Relaxed structures: HgSc4As4Se

A uniaxial stress strained HgSc4As4Se along [11-20]. Positive strain is tensile. Indices refer to the conventional cell of the ordered crystal (R3m). The atoms and the rest of the lattice relaxed, so that the only stress is the imposed one.

HgSc4As4Se (R3m), relaxed in LDA (CP2K):
{"group": "R3m", "cell": {"a": 4.275, "c": 51.209}, "sites": [["As", "3a", 0, 0, 0.0487], ["As", "3a", 0, 0, 0.2463], ["As", "3a", 0, 0, 0.4471], ["As", "3a", 0, 0, 0.8467], ["Hg", "3a", 0, 0, 0.9989], ["Sc", "3a", 0, 0, 0.1957], ["Sc", "3a", 0, 0, 0.3965], ["Sc", "3a", 0, 0, 0.5951], ["Sc", "3a", 0, 0, 0.796], ["Se", "3a", 0, 0, 0.6446]]}

HgSc4As4Se (R3m), -3% uniaxial strain along [11-20], relaxed in HSE06 (our DFT code):
{"group": "Cm", "cell": {"a": 7.635, "b": 4.212, "c": 17.879, "beta": 99.25}, "sites": [["As", "2a", 0.0517, 0.5, 0.6603], ["As", "2a", 0.1526, 0, 0.4611], ["As", "2a", 0.253, 0.5, 0.2617], ["As", "2a", 0.4497, 0.5, 0.8566], ["Hg", "2a", 0.4999, 0.5, 0.002], ["Sc", "2a", 0.1056, 0.5, 0.8102], ["Sc", "2a", 0.2061, 0, 0.6109], ["Sc", "2a", 0.3069, 0.5, 0.4115], ["Sc", "2a", 0.4072, 0, 0.2124], ["Se", "2a", 0.3516, 0, 0.0667]]}

HgSc4As4Se (R3m), -3% uniaxial strain along [11-20], relaxed in PBEsol (our DFT code):
{"group": "Cm", "cell": {"a": 7.586, "b": 4.183, "c": 17.641, "beta": 99.39}, "sites": [["As", "2a", 0.0515, 0.5, 0.6596], ["As", "2a", 0.1524, 0, 0.4608], ["As", "2a", 0.2528, 0.5, 0.2616], ["As", "2a", 0.45, 0.5, 0.8557], ["Hg", "2a", 0.4993, 0.5, 0.0024], ["Sc", "2a", 0.1064, 0.5, 0.8101], ["Sc", "2a", 0.2065, 0, 0.6112], ["Sc", "2a", 0.3072, 0.5, 0.412], ["Sc", "2a", 0.4076, 0, 0.2133], ["Se", "2a", 0.3507, 0, 0.0664]]}

HgSc4As4Se (R3m), -3% uniaxial strain along [11-20], relaxed in r2SCAN (our DFT code):
{"group": "Cm", "cell": {"a": 7.622, "b": 4.205, "c": 17.88, "beta": 99.25}, "sites": [["As", "2a", 0.0519, 0.5, 0.6603], ["As", "2a", 0.1527, 0, 0.4613], ["As", "2a", 0.2528, 0.5, 0.2621], ["As", "2a", 0.4503, 0.5, 0.8561], ["Hg", "2a", 0.499, 0.5, 0.0011], ["Sc", "2a", 0.1062, 0.5, 0.8099], ["Sc", "2a", 0.2063, 0, 0.6108], ["Sc", "2a", 0.3069, 0.5, 0.4116], ["Sc", "2a", 0.4071, 0, 0.2129], ["Se", "2a", 0.3513, 0, 0.0672]]}

HgSc4As4Se (R3m), -1.5% uniaxial strain along [11-20], relaxed in HSE06 (our DFT code):
{"group": "Cm", "cell": {"a": 7.58, "b": 4.277, "c": 17.781, "beta": 98.72}, "sites": [["As", "2a", 0.0524, 0.5, 0.6599], ["As", "2a", 0.1531, 0, 0.4608], ["As", "2a", 0.2534, 0.5, 0.2615], ["As", "2a", 0.4506, 0.5, 0.8561], ["Hg", "2a", 0.0002, 0, 0.0022], ["Sc", "2a", 0.1046, 0.5, 0.8104], ["Sc", "2a", 0.2051, 0, 0.6112], ["Sc", "2a", 0.3056, 0.5, 0.4118], ["Sc", "2a", 0.406, 0, 0.2128], ["Se", "2a", 0.3534, 0, 0.0665]]}

HgSc4As4Se (R3m), -1.5% uniaxial strain along [11-20], relaxed in PBEsol (our DFT code):
{"group": "Cm", "cell": {"a": 7.531, "b": 4.248, "c": 17.532, "beta": 98.88}, "sites": [["As", "2a", 0.0519, 0.5, 0.6592], ["As", "2a", 0.1527, 0, 0.4605], ["As", "2a", 0.2535, 0.5, 0.2613], ["As", "2a", 0.4507, 0.5, 0.8551], ["Hg", "2a", 0.0001, 0, 0.0026], ["Sc", "2a", 0.105, 0.5, 0.8104], ["Sc", "2a", 0.205, 0, 0.6116], ["Sc", "2a", 0.3057, 0.5, 0.4124], ["Sc", "2a", 0.4065, 0, 0.2138], ["Se", "2a", 0.3532, 0, 0.0662]]}

HgSc4As4Se (R3m), -1.5% uniaxial strain along [11-20], relaxed in r2SCAN (our DFT code):
{"group": "Cm", "cell": {"a": 7.566, "b": 4.27, "c": 17.787, "beta": 98.74}, "sites": [["As", "2a", 0.0525, 0.5, 0.66], ["As", "2a", 0.1531, 0, 0.461], ["As", "2a", 0.2535, 0.5, 0.2619], ["As", "2a", 0.4509, 0.5, 0.8556], ["Hg", "2a", 0.4995, 0.5, 0.0013], ["Sc", "2a", 0.1048, 0.5, 0.8102], ["Sc", "2a", 0.205, 0, 0.6111], ["Sc", "2a", 0.3055, 0.5, 0.4119], ["Sc", "2a", 0.4059, 0, 0.2132], ["Se", "2a", 0.3534, 0, 0.067]]}

HgSc4As4Se (R3m), +1.5% uniaxial strain along [11-20], relaxed in HSE06 (our DFT code):
{"group": "Cm", "cell": {"a": 7.456, "b": 4.407, "c": 17.577, "beta": 97.47}, "sites": [["As", "2a", 0.0469, 0, 0.1451], ["As", "2a", 0.2464, 0, 0.7389], ["As", "2a", 0.3464, 0.5, 0.5397], ["As", "2a", 0.4462, 0, 0.3408], ["Hg", "2a", 0.4972, 0.5, 0.9975], ["Sc", "2a", 0.0977, 0.5, 0.7863], ["Sc", "2a", 0.1979, 0, 0.5874], ["Sc", "2a", 0.2976, 0.5, 0.3881], ["Sc", "2a", 0.3975, 0, 0.1891], ["Se", "2a", 0.1418, 0.5, 0.9338]]}

HgSc4As4Se (R3m), +1.5% uniaxial strain along [11-20], relaxed in PBEsol (our DFT code):
{"group": "Cm", "cell": {"a": 7.401, "b": 4.377, "c": 17.295, "beta": 97.4}, "sites": [["As", "2a", 0.0478, 0, 0.1464], ["As", "2a", 0.2464, 0, 0.7391], ["As", "2a", 0.3458, 0.5, 0.5401], ["As", "2a", 0.4459, 0, 0.3417], ["Hg", "2a", 0.4978, 0.5, 0.9972], ["Sc", "2a", 0.0973, 0.5, 0.7851], ["Sc", "2a", 0.1971, 0, 0.5866], ["Sc", "2a", 0.297, 0.5, 0.3875], ["Sc", "2a", 0.398, 0, 0.189], ["Se", "2a", 0.1423, 0.5, 0.9341]]}

HgSc4As4Se (R3m), +1.5% uniaxial strain along [11-20], relaxed in r2SCAN (our DFT code):
{"group": "Cm", "cell": {"a": 7.444, "b": 4.4, "c": 17.579, "beta": 97.47}, "sites": [["As", "2a", 0.0475, 0, 0.1456], ["As", "2a", 0.2461, 0, 0.7386], ["As", "2a", 0.3461, 0.5, 0.5395], ["As", "2a", 0.4461, 0, 0.3407], ["Hg", "2a", 0.4975, 0.5, 0.9984], ["Sc", "2a", 0.0973, 0.5, 0.7858], ["Sc", "2a", 0.1978, 0, 0.5873], ["Sc", "2a", 0.2976, 0.5, 0.3882], ["Sc", "2a", 0.3981, 0, 0.1893], ["Se", "2a", 0.1415, 0.5, 0.9333]]}

HgSc4As4Se (R3m), +3% uniaxial strain along [11-20], relaxed in HSE06 (our DFT code):
{"group": "Cm", "cell": {"a": 7.385, "b": 4.472, "c": 17.462, "beta": 96.6}, "sites": [["As", "2a", 0.0455, 0, 0.1458], ["As", "2a", 0.2474, 0, 0.7391], ["As", "2a", 0.3466, 0.5, 0.54], ["As", "2a", 0.4456, 0, 0.3412], ["Hg", "2a", 0.4935, 0.5, 0.9975], ["Sc", "2a", 0.1006, 0.5, 0.7857], ["Sc", "2a", 0.2003, 0, 0.5869], ["Sc", "2a", 0.2993, 0.5, 0.3878], ["Sc", "2a", 0.3986, 0, 0.1889], ["Se", "2a", 0.1382, 0.5, 0.9339]]}

HgSc4As4Se (R3m), +3% uniaxial strain along [11-20], relaxed in PBEsol (our DFT code):
{"group": "Cm", "cell": {"a": 7.323, "b": 4.442, "c": 17.162, "beta": 96.33}, "sites": [["As", "2a", 0.0467, 0, 0.1473], ["As", "2a", 0.2479, 0, 0.7392], ["As", "2a", 0.346, 0.5, 0.5404], ["As", "2a", 0.4455, 0, 0.3422], ["Hg", "2a", 0.4928, 0.5, 0.9972], ["Sc", "2a", 0.1008, 0.5, 0.7843], ["Sc", "2a", 0.1997, 0, 0.586], ["Sc", "2a", 0.299, 0.5, 0.3871], ["Sc", "2a", 0.3996, 0, 0.1888], ["Se", "2a", 0.1376, 0.5, 0.9342]]}

HgSc4As4Se (R3m), +3% uniaxial strain along [11-20], relaxed in r2SCAN (our DFT code):
{"group": "Cm", "cell": {"a": 7.373, "b": 4.465, "c": 17.461, "beta": 96.58}, "sites": [["As", "2a", 0.0468, 0, 0.1464], ["As", "2a", 0.2468, 0, 0.7388], ["As", "2a", 0.3462, 0.5, 0.5398], ["As", "2a", 0.4456, 0, 0.3412], ["Hg", "2a", 0.4936, 0.5, 0.9984], ["Sc", "2a", 0.0999, 0.5, 0.7853], ["Sc", "2a", 0.1999, 0, 0.5868], ["Sc", "2a", 0.2993, 0.5, 0.3878], ["Sc", "2a", 0.3998, 0, 0.1891], ["Se", "2a", 0.1378, 0.5, 0.9334]]}

HgSc4As4Se (R3m), +3% uniaxial strain along [11-20], relaxed in LDA (CP2K):
{"group": "Cm", "cell": {"a": 7.258, "b": 4.403, "c": 16.986, "beta": 96.24}, "sites": [["As", "2a", 0.0459, 0, 0.1477], ["As", "2a", 0.2488, 0, 0.7394], ["As", "2a", 0.3492, 0.5, 0.5405], ["As", "2a", 0.4475, 0, 0.3424], ["Hg", "2a", 0.4875, 0.5, 0.9968], ["Sc", "2a", 0.1013, 0.5, 0.784], ["Sc", "2a", 0.2026, 0, 0.5859], ["Sc", "2a", 0.3008, 0.5, 0.3871], ["Sc", "2a", 0.3986, 0, 0.1889], ["Se", "2a", 0.1334, 0.5, 0.9341]]}

HgSc4As4Se (R3m), +3% uniaxial strain along [11-20], other dimensions held, relaxed in HSE06 (our DFT code):
{"group": "Cm", "cell": {"a": 7.52, "b": 4.472, "c": 17.686, "beta": 98.15}, "sites": [["As", "2a", 0.0469, 0, 0.1457], ["As", "2a", 0.2464, 0, 0.739], ["As", "2a", 0.3461, 0.5, 0.5398], ["As", "2a", 0.4453, 0, 0.341], ["Hg", "2a", 0.4957, 0.5, 0.9978], ["Sc", "2a", 0.0992, 0.5, 0.786], ["Sc", "2a", 0.1991, 0, 0.5871], ["Sc", "2a", 0.2983, 0.5, 0.3879], ["Sc", "2a", 0.3988, 0, 0.189], ["Se", "2a", 0.1397, 0.5, 0.9336]]}

HgSc4As4Se (R3m), +3% uniaxial strain along [11-20], other dimensions held, relaxed in PBEsol (our DFT code):
{"group": "Cm", "cell": {"a": 7.469, "b": 4.442, "c": 17.418, "beta": 98.22}, "sites": [["As", "2a", 0.0476, 0, 0.147], ["As", "2a", 0.2462, 0, 0.7392], ["As", "2a", 0.3459, 0.5, 0.5402], ["As", "2a", 0.4454, 0, 0.3418], ["Hg", "2a", 0.4958, 0.5, 0.9974], ["Sc", "2a", 0.0988, 0.5, 0.7848], ["Sc", "2a", 0.199, 0, 0.5863], ["Sc", "2a", 0.2983, 0.5, 0.3873], ["Sc", "2a", 0.3993, 0, 0.1888], ["Se", "2a", 0.1392, 0.5, 0.9339]]}

HgSc4As4Se (R3m), +3% uniaxial strain along [11-20], other dimensions held, relaxed in r2SCAN (our DFT code):
{"group": "Cm", "cell": {"a": 7.508, "b": 4.465, "c": 17.684, "beta": 98.14}, "sites": [["As", "2a", 0.0472, 0, 0.1463], ["As", "2a", 0.246, 0, 0.7386], ["As", "2a", 0.3459, 0.5, 0.5396], ["As", "2a", 0.4453, 0, 0.3409], ["Hg", "2a", 0.4964, 0.5, 0.9987], ["Sc", "2a", 0.0988, 0.5, 0.7855], ["Sc", "2a", 0.199, 0, 0.587], ["Sc", "2a", 0.2983, 0.5, 0.388], ["Sc", "2a", 0.399, 0, 0.1892], ["Se", "2a", 0.1396, 0.5, 0.9331]]}
